Relaxed structures from a DFT study of Ga on Si's site at the 90° Shockley partial in Si (Fd-3m)

They can include metastable forms and reference structures, such as a clean host or a free molecule. Learned potentials proposed many of the starting structures, and made any amorphous part.

The defect in the dipole's cell (GaSi575), relaxed in r2SCAN:
576
Lattice="18.8602 -18.9094 0.0129 21.0645 18.9094 -0.0214 0 0 15.3992" pbc="T T T"
Si 19.639 -16.149 0.018
Si 21.83 -15.35 0.019
Si 15.062 -13.002 0.021
Si 21.735 -12.991 0.014
Si 17.284 -12.206 0.016
Si 23.922 -12.162 0.012
Si 10.543 -9.857 0.008
Si 17.259 -9.838 0.013
Si 23.898 -9.819 0.008
Si 19.484 -9.054 0.011
Si 19.518 -6.691 0.011
Si 26.128 -6.697 0.001
Si 8.261 -5.883 0.01
Si 15.069 -5.896 0.005
Si 21.745 -5.902 0.008
Si 28.341 -5.929 0.023
Si 28.387 -3.583 0.032
Si 15.168 -3.53 0.004
Si 21.852 -3.542 0.008
Si 3.682 -2.759 0.02
Si 17.441 -2.756 0.005
Si 24.085 -2.753 0
Si 17.739 -0.406 0.013
Si 1.082 0.396 0.029
Si 19.977 0.397 -0.005
Si 20.26 2.748 0.006
Si 34.03 2.697 0.001
Si 7.341 2.79 0.001
Si 13.745 2.894 0.017
Si 22.51 3.542 0.006
Si 36.226 3.538 -0.011
Si 15.954 3.604 0.007
Si 29.369 5.823 0.025
Si 16.017 5.941 0.01
Si 22.621 5.902 0.004
Si 18.228 6.71 0.003
Si 24.865 6.675 0.008
Si 31.613 6.66 0.007
Si 24.896 9.043 0.004
Si 11.644 9.063 -0.009
Si 18.25 9.057 0.006
Si 13.85 9.827 0.025
Si 20.459 9.847 -0.001
Si 27.132 9.826 0.015
Si 20.424 12.204 -0.004
Si 27.105 12.202 0.001
Si 16.022 12.944 -0.01
Si 22.634 12.993 -0.005
Si 22.536 15.353 -0.007
Si 18.109 16.13 -0.012
Si 3.347 -0.399 0.08
Si 7.63 0.427 0.072
Si 29.319 3.421 0.058
Si 13.827 12.16 0.059
Si 30.599 -2.843 0.16
Si 13.349 0.612 0.263
Si 31.14 -0.598 0.674
Si 11.135 0.615 1.255
Si 33.353 -0.586 1.665
Si 11.719 -3.426 1.806
Si 10.579 2.866 1.76
Si 16.313 -16.145 1.941
Si 18.519 -15.35 1.943
Si 18.416 -12.991 1.938
Si 25.023 -12.959 1.923
Si 13.88 -12.244 1.937
Si 20.625 -12.201 1.936
Si 13.9 -9.858 1.93
Si 20.594 -9.844 1.933
Si 27.187 -9.818 1.907
Si 16.133 -9.056 1.939
Si 29.406 -9.093 1.926
Si 9.433 -9.041 1.943
Si 22.802 -9.045 1.934
Si 29.402 -6.773 1.933
Si 16.169 -6.681 1.941
Si 22.831 -6.694 1.932
Si 9.435 -6.638 1.931
Si 18.414 -5.904 1.937
Si 25.046 -5.913 1.926
Si 11.687 -5.825 1.869
Si 25.134 -3.562 1.928
Si 4.834 -3.537 1.949
Si 18.519 -3.541 1.941
Si 33.75 -2.881 1.929
Si 20.769 -2.75 1.93
Si 14.056 -2.702 1.908
Si 21.047 -0.398 1.913
Si 27.599 -0.441 1.885
Si 23.318 0.39 1.864
Si 37.705 0.402 1.913
Si 23.622 2.741 1.919
Si 4.077 2.76 1.933
Si 16.967 2.755 1.937
Ga 32.719 3.373 1.927
Si 19.193 3.545 1.933
Si 25.915 3.487 1.916
Si 6.229 3.607 1.905
Si 12.713 3.729 1.921
Si 32.713 5.819 1.919
Si 19.3 5.901 1.93
Si 25.993 5.865 1.922
Si 12.736 6.037 1.931
Si 14.951 6.739 1.935
Si 21.524 6.695 1.928
Si 8.343 6.768 1.863
Si 28.27 9.026 1.938
Si 14.955 9.067 1.946
Si 21.558 9.056 1.927
Si 17.155 9.848 1.93
Si 23.784 9.843 1.926
Si 17.118 12.192 1.928
Si 23.758 12.209 1.924
Si 19.313 12.986 1.923
Si 25.982 13.006 1.927
Si 19.211 15.337 1.915
Si 21.399 16.143 1.916
Si 21.077 18.502 1.924
Si 31.595 -6.005 2.021
Si 27.348 -2.793 1.957
Si 7.058 -2.707 1.956
Si 14.53 -0.374 2.01
Si 4.479 0.412 2
Si 16.747 0.4 1.961
Si 30.36 2.627 2.034
Si 28.255 6.625 1.96
Si 31.577 -3.68 2.09
Si 6.791 -0.341 2.106
Si 29.778 0.341 2.317
Si 11.234 -0.343 3.462
Si 34.269 0.347 3.69
Si 9.47 3.683 3.695
Si 26.089 -9.07 3.839
Si 12.774 -9.032 3.845
Si 12.792 -6.633 3.825
Si 24.073 -2.759 3.849
Si 10.659 -2.65 3.754
Si 24.293 -0.404 3.826
Si 36.568 -0.421 3.789
Si 1.102 0.403 3.846
Si 26.508 0.37 3.777
Si 34.001 2.702 3.844
Si 13.686 2.782 3.828
Si 22.523 3.538 3.845
Si 36.212 3.523 3.85
Si 22.632 5.903 3.848
Si 9.45 6.007 3.765
Si 31.612 6.649 3.845
Si 24.879 6.68 3.844
Si 24.914 9.057 3.846
Si 20.415 12.193 3.849
Si 27.148 12.25 3.847
Si 22.624 12.983 3.847
Si 22.519 15.341 3.841
Si 18.112 16.143 3.839
Si 19.645 -16.146 3.867
Si 21.833 -15.345 3.869
Si 15.056 -13.015 3.851
Si 21.731 -12.992 3.861
Si 17.279 -12.217 3.86
Si 23.925 -12.196 3.857
Si 10.542 -9.864 3.872
Si 23.889 -9.851 3.855
Si 17.26 -9.85 3.857
Si 19.484 -9.062 3.858
Si 19.52 -6.7 3.857
Si 26.092 -6.742 3.85
Si 28.308 -6.038 3.854
Si 15.053 -5.87 3.863
Si 21.743 -5.905 3.856
Si 8.323 -5.804 3.864
Si 28.33 -3.731 3.864
Si 34.815 -3.607 3.878
Si 15.127 -3.493 3.87
Si 21.848 -3.549 3.853
Si 8.31 -3.389 3.854
Si 3.657 -2.768 3.864
Si 17.42 -2.743 3.867
Si 3.334 -0.407 3.87
Si 17.724 -0.393 3.922
Si 13.43 0.424 3.901
Si 19.995 0.395 3.872
Si 20.273 2.748 3.855
Si 26.976 2.702 3.887
Si 7.296 2.892 3.856
Si 15.902 3.553 3.857
Si 29.363 5.815 3.913
Si 15.994 5.906 3.86
Si 18.21 6.687 3.853
Si 11.643 6.773 3.852
Si 18.239 9.039 3.851
Si 11.639 9.094 3.859
Si 13.858 9.818 3.878
Si 20.449 9.836 3.852
Si 27.153 9.857 3.855
Si 13.841 12.141 3.909
Si 16.021 12.96 3.862
Si 30.465 -2.867 4.025
Si 29.306 3.411 3.969
Si 7.703 0.602 4.122
Si 29.904 -0.616 4.524
Si 9.907 0.606 5.123
Si 27.693 -0.615 5.522
Si 10.447 2.85 5.627
Si 11.71 -3.435 5.739
Si 33.416 -0.433 5.71
Si 37.701 0.397 5.705
Si 8.357 6.748 5.714
Si 21.103 18.51 5.744
Si 16.312 -16.15 5.788
Si 18.519 -15.358 5.798
Si 18.409 -12.997 5.788
Si 25.022 -12.945 5.796
Si 13.936 -12.212 5.779
Si 20.619 -12.209 5.788
Si 20.585 -9.852 5.786
Si 13.912 -9.834 5.768
Si 27.194 -9.828 5.76
Si 16.146 -9.051 5.78
Si 22.794 -9.061 5.78
Si 29.4 -9.065 5.794
Si 9.428 -9.039 5.793
Si 16.179 -6.682 5.778
Si 22.816 -6.713 5.782
Si 29.397 -6.742 5.802
Si 9.432 -6.642 5.789
Si 31.602 -6 5.843
Si 18.422 -5.907 5.781
Si 25.026 -5.943 5.775
Si 11.681 -5.832 5.763
Si 4.819 -3.553 5.781
Si 25.089 -3.608 5.778
Si 18.531 -3.547 5.78
Si 27.298 -2.896 5.769
Si 20.78 -2.752 5.78
Si 33.703 -2.794 5.785
Si 7.029 -2.709 5.771
Si 14.017 -2.696 5.818
Si 21.063 -0.401 5.792
Si 4.318 0.406 5.822
Si 16.588 0.406 5.845
Si 23.3 0.402 5.773
Si 16.955 2.749 5.785
Si 4.079 2.772 5.782
Si 23.593 2.753 5.785
Si 19.189 3.537 5.777
Si 25.863 3.525 5.785
Si 32.874 3.498 5.787
Si 6.238 3.629 5.8
Si 12.659 3.583 5.754
Si 12.704 5.929 5.763
Si 19.298 5.898 5.777
Si 25.975 5.892 5.781
Si 32.779 5.875 5.766
Si 14.917 6.696 5.784
Si 21.526 6.686 5.774
Si 28.233 6.659 5.805
Si 14.938 9.036 5.799
Si 21.558 9.048 5.774
Si 28.26 9.047 5.788
Si 17.146 9.817 5.776
Si 23.784 9.831 5.773
Si 17.121 12.16 5.772
Si 23.753 12.198 5.769
Si 19.309 12.986 5.772
Si 25.975 12.991 5.771
Si 19.215 15.344 5.767
Si 21.405 16.145 5.767
Si 31.577 -3.678 5.897
Si 6.527 -0.375 5.883
Si 14.266 -0.335 5.947
Si 30.638 2.683 5.877
Si 31.23 0.374 6.168
Si 9.814 -0.374 7.309
Si 26.777 0.332 7.538
Si 10.409 -2.682 7.596
Si 24.454 -0.409 7.64
Si 34.514 0.374 7.6
Si 9.467 3.675 7.586
Si 9.442 5.998 7.641
Si 19.648 -16.149 7.721
Si 21.836 -15.349 7.721
Si 15.067 -12.998 7.712
Si 21.737 -12.99 7.713
Si 17.289 -12.205 7.715
Si 23.923 -12.162 7.712
Si 10.547 -9.867 7.715
Si 17.259 -9.838 7.711
Si 23.898 -9.819 7.708
Si 12.783 -9.055 7.696
Si 19.485 -9.053 7.71
Si 26.106 -9.037 7.685
Si 12.813 -6.669 7.675
Si 19.518 -6.691 7.711
Si 26.128 -6.697 7.7
Si 8.259 -5.881 7.712
Si 15.068 -5.898 7.705
Si 21.746 -5.902 7.708
Si 28.34 -5.93 7.722
Si 28.385 -3.585 7.731
Si 34.806 -3.633 7.685
Si 8.184 -3.509 7.7
Si 15.167 -3.531 7.704
Si 21.853 -3.542 7.709
Si 3.682 -2.759 7.72
Si 17.44 -2.757 7.705
Si 24.087 -2.752 7.701
Si 17.738 -0.407 7.713
Si 36.724 -0.408 7.661
Si 1.085 0.396 7.729
Si 19.975 0.397 7.695
Si 20.257 2.748 7.708
Si 27.026 2.694 7.666
Si 34.009 2.709 7.719
Si 7.342 2.79 7.7
Si 13.744 2.894 7.716
Si 29.338 3.428 7.74
Si 22.506 3.542 7.709
Si 36.225 3.545 7.702
Si 15.953 3.605 7.706
Si 29.364 5.827 7.719
Si 16.017 5.941 7.709
Si 22.62 5.902 7.705
Si 31.612 6.64 7.693
Si 11.647 6.74 7.683
Si 18.228 6.71 7.703
Si 24.865 6.676 7.707
Si 24.895 9.044 7.704
Si 11.644 9.063 7.691
Si 18.25 9.057 7.705
Si 13.85 9.826 7.725
Si 20.459 9.847 7.699
Si 27.131 9.825 7.714
Si 20.424 12.204 7.697
Si 27.105 12.202 7.702
Si 16.023 12.941 7.689
Si 22.634 12.993 7.695
Si 22.537 15.353 7.693
Si 18.104 16.136 7.688
Si 3.349 -0.399 7.781
Si 7.63 0.427 7.771
Si 13.827 12.16 7.758
Si 30.598 -2.851 7.857
Si 13.349 0.612 7.962
Si 31.138 -0.605 8.357
Si 11.135 0.616 8.954
Si 33.342 -0.603 9.362
Si 11.719 -3.427 9.506
Si 10.578 2.867 9.459
Si 16.322 -16.144 9.641
Si 18.527 -15.347 9.643
Si 18.42 -12.988 9.638
Si 25.024 -12.959 9.622
Si 13.895 -12.258 9.637
Si 20.628 -12.199 9.636
Si 13.89 -9.865 9.629
Si 20.596 -9.841 9.632
Si 27.187 -9.819 9.607
Si 16.13 -9.065 9.638
Si 29.406 -9.094 9.626
Si 9.433 -9.044 9.643
Si 22.805 -9.042 9.634
Si 29.401 -6.774 9.633
Si 16.165 -6.688 9.641
Si 22.834 -6.691 9.632
Si 9.435 -6.639 9.63
Si 18.411 -5.908 9.637
Si 25.05 -5.908 9.625
Si 11.687 -5.826 9.569
Si 25.142 -3.555 9.628
Si 4.835 -3.537 9.649
Si 18.518 -3.543 9.64
Si 33.748 -2.894 9.628
Si 20.768 -2.752 9.63
Si 14.056 -2.702 9.608
Si 21.047 -0.399 9.613
Si 27.614 -0.426 9.584
Si 23.318 0.389 9.563
Si 37.708 0.404 9.614
Si 23.622 2.74 9.619
Si 4.083 2.761 9.633
Si 16.964 2.755 9.637
Si 32.735 3.385 9.629
Si 19.189 3.545 9.633
Si 25.918 3.488 9.616
Si 6.234 3.608 9.604
Si 12.713 3.729 9.621
Si 32.717 5.801 9.62
Si 19.298 5.901 9.629
Si 25.992 5.866 9.621
Si 12.735 6.037 9.631
Si 14.951 6.739 9.635
Si 21.523 6.695 9.628
Si 8.343 6.768 9.562
Si 28.269 9.026 9.638
Si 14.954 9.067 9.646
Si 21.558 9.056 9.627
Si 17.155 9.846 9.629
Si 23.783 9.844 9.626
Si 17.118 12.19 9.627
Si 23.757 12.21 9.624
Si 19.312 12.988 9.623
Si 25.981 13.006 9.626
Si 19.209 15.341 9.615
Si 21.398 16.143 9.615
Si 21.08 18.503 9.625
Si 31.594 -6.008 9.721
Si 27.358 -2.783 9.657
Si 7.058 -2.705 9.656
Si 14.528 -0.374 9.709
Si 4.481 0.413 9.7
Si 16.745 0.4 9.661
Si 30.384 2.649 9.731
Si 28.254 6.625 9.66
Si 31.573 -3.682 9.791
Si 6.792 -0.34 9.806
Si 29.812 0.34 10.024
Si 11.234 -0.343 11.162
Si 34.25 0.34 11.379
Si 9.471 3.683 11.396
Si 26.09 -9.068 11.539
Si 12.775 -9.034 11.547
Si 12.791 -6.634 11.524
Si 24.075 -2.758 11.548
Si 10.659 -2.649 11.453
Si 24.296 -0.403 11.524
Si 36.564 -0.413 11.485
Si 1.105 0.403 11.545
Si 26.514 0.371 11.476
Si 33.979 2.708 11.523
Si 13.685 2.782 11.527
Si 22.52 3.538 11.542
Si 36.21 3.529 11.537
Si 22.631 5.903 11.547
Si 9.45 6.007 11.464
Si 24.878 6.681 11.544
Si 24.913 9.058 11.545
Si 20.415 12.193 11.547
Si 27.148 12.25 11.546
Si 22.623 12.983 11.546
Si 22.519 15.341 11.54
Si 18.108 16.148 11.538
Si 19.655 -16.145 11.564
Si 21.84 -15.343 11.567
Si 15.06 -13.013 11.56
Si 21.733 -12.991 11.562
Si 17.284 -12.216 11.561
Si 23.926 -12.194 11.557
Si 10.546 -9.873 11.564
Si 17.26 -9.85 11.559
Si 23.89 -9.85 11.555
Si 19.485 -9.062 11.557
Si 19.52 -6.7 11.556
Si 26.094 -6.74 11.55
Si 28.309 -6.037 11.554
Si 15.052 -5.872 11.563
Si 21.744 -5.905 11.555
Si 8.322 -5.801 11.562
Si 28.331 -3.73 11.564
Si 34.815 -3.611 11.579
Si 15.126 -3.494 11.569
Si 21.849 -3.548 11.552
Si 8.31 -3.388 11.553
Si 3.657 -2.768 11.563
Si 17.419 -2.744 11.566
Si 3.336 -0.408 11.569
Si 17.722 -0.394 11.621
Si 13.43 0.425 11.601
Si 19.993 0.395 11.571
Si 20.27 2.748 11.553
Si 26.989 2.7 11.578
Si 7.297 2.892 11.557
Si 15.901 3.553 11.557
Si 29.358 5.819 11.617
Si 15.994 5.906 11.559
Si 31.611 6.63 11.559
Si 18.209 6.687 11.553
Si 11.643 6.773 11.552
Si 18.239 9.039 11.551
Si 11.639 9.093 11.559
Si 13.857 9.818 11.578
Si 20.448 9.836 11.552
Si 27.152 9.856 11.555
Si 13.841 12.141 11.61
Si 16.022 12.956 11.561
Si 30.465 -2.866 11.728
Si 29.33 3.419 11.686
Si 7.704 0.602 11.822
Si 29.911 -0.613 12.236
Si 9.907 0.606 12.823
Si 27.693 -0.613 13.224
Si 10.447 2.85 13.328
Si 11.71 -3.435 13.438
Si 33.415 -0.436 13.411
Si 37.7 0.397 13.404
Si 8.357 6.748 13.414
Si 21.103 18.509 13.44
Si 16.313 -16.15 13.484
Si 18.519 -15.357 13.484
Si 18.41 -12.997 13.49
Si 25.022 -12.945 13.496
Si 13.937 -12.211 13.487
Si 20.62 -12.209 13.488
Si 20.586 -9.851 13.485
Si 13.912 -9.834 13.472
Si 27.194 -9.828 13.46
Si 16.147 -9.051 13.481
Si 22.794 -9.06 13.479
Si 29.4 -9.065 13.494
Si 9.427 -9.039 13.485
Si 16.179 -6.682 13.478
Si 22.816 -6.713 13.481
Si 29.397 -6.742 13.502
Si 9.432 -6.642 13.482
Si 31.602 -5.999 13.544
Si 18.422 -5.907 13.48
Si 25.027 -5.943 13.475
Si 11.68 -5.832 13.462
Si 4.819 -3.553 13.48
Si 25.09 -3.607 13.478
Si 18.531 -3.547 13.479
Si 27.299 -2.895 13.47
Si 20.78 -2.752 13.478
Si 33.703 -2.796 13.481
Si 7.029 -2.709 13.47
Si 14.017 -2.696 13.517
Si 21.063 -0.401 13.489
Si 4.319 0.406 13.521
Si 16.588 0.406 13.545
Si 23.3 0.402 13.47
Si 16.955 2.749 13.484
Si 4.08 2.772 13.482
Si 23.595 2.753 13.476
Si 19.189 3.538 13.476
Si 25.865 3.525 13.477
Si 32.877 3.499 13.485
Si 6.238 3.629 13.5
Si 12.659 3.583 13.454
Si 12.704 5.929 13.463
Si 19.297 5.898 13.477
Si 25.975 5.892 13.479
Si 32.78 5.876 13.483
Si 14.916 6.696 13.484
Si 21.526 6.686 13.473
Si 28.233 6.659 13.515
Si 14.938 9.036 13.499
Si 21.558 9.048 13.473
Si 28.26 9.047 13.487
Si 17.146 9.817 13.477
Si 23.784 9.831 13.472
Si 17.121 12.16 13.473
Si 23.753 12.197 13.468
Si 19.309 12.985 13.47
Si 25.975 12.991 13.47
Si 19.215 15.343 13.464
Si 21.405 16.145 13.465
Si 31.576 -3.677 13.601
Si 6.527 -0.375 13.583
Si 14.266 -0.335 13.646
Si 30.641 2.685 13.6
Si 31.234 0.374 13.883
Si 9.814 -0.375 15.009
Si 26.771 0.333 15.239
Si 10.409 -2.682 15.296
Si 24.452 -0.409 15.338
Si 34.528 0.373 15.286
Si 9.466 3.675 15.287
Si 9.441 5.998 15.341
Si 12.783 -9.052 15.398
Si 26.106 -9.038 15.385
Si 12.814 -6.668 15.374
Si 34.806 -3.629 15.386
Si 8.185 -3.511 15.398
Si 36.727 -0.418 15.358
Si 27.017 2.696 15.358
Si 11.647 6.74 15.383
